Relaxed crystal structures

Zr3SnC (Cmcm), relaxed in r2SCAN:
{"group": "Cmcm", "cell": {"a": 3.46, "b": 11.984, "c": 9.184}, "sites": [["Zr", "4c", 0, 0.0402, 0.25], ["Zr", "8f", 0, 0.3772, 0.0421], ["Sn", "4c", 0, 0.7471, 0.25], ["C", "4a", 0, 0, 0]]}
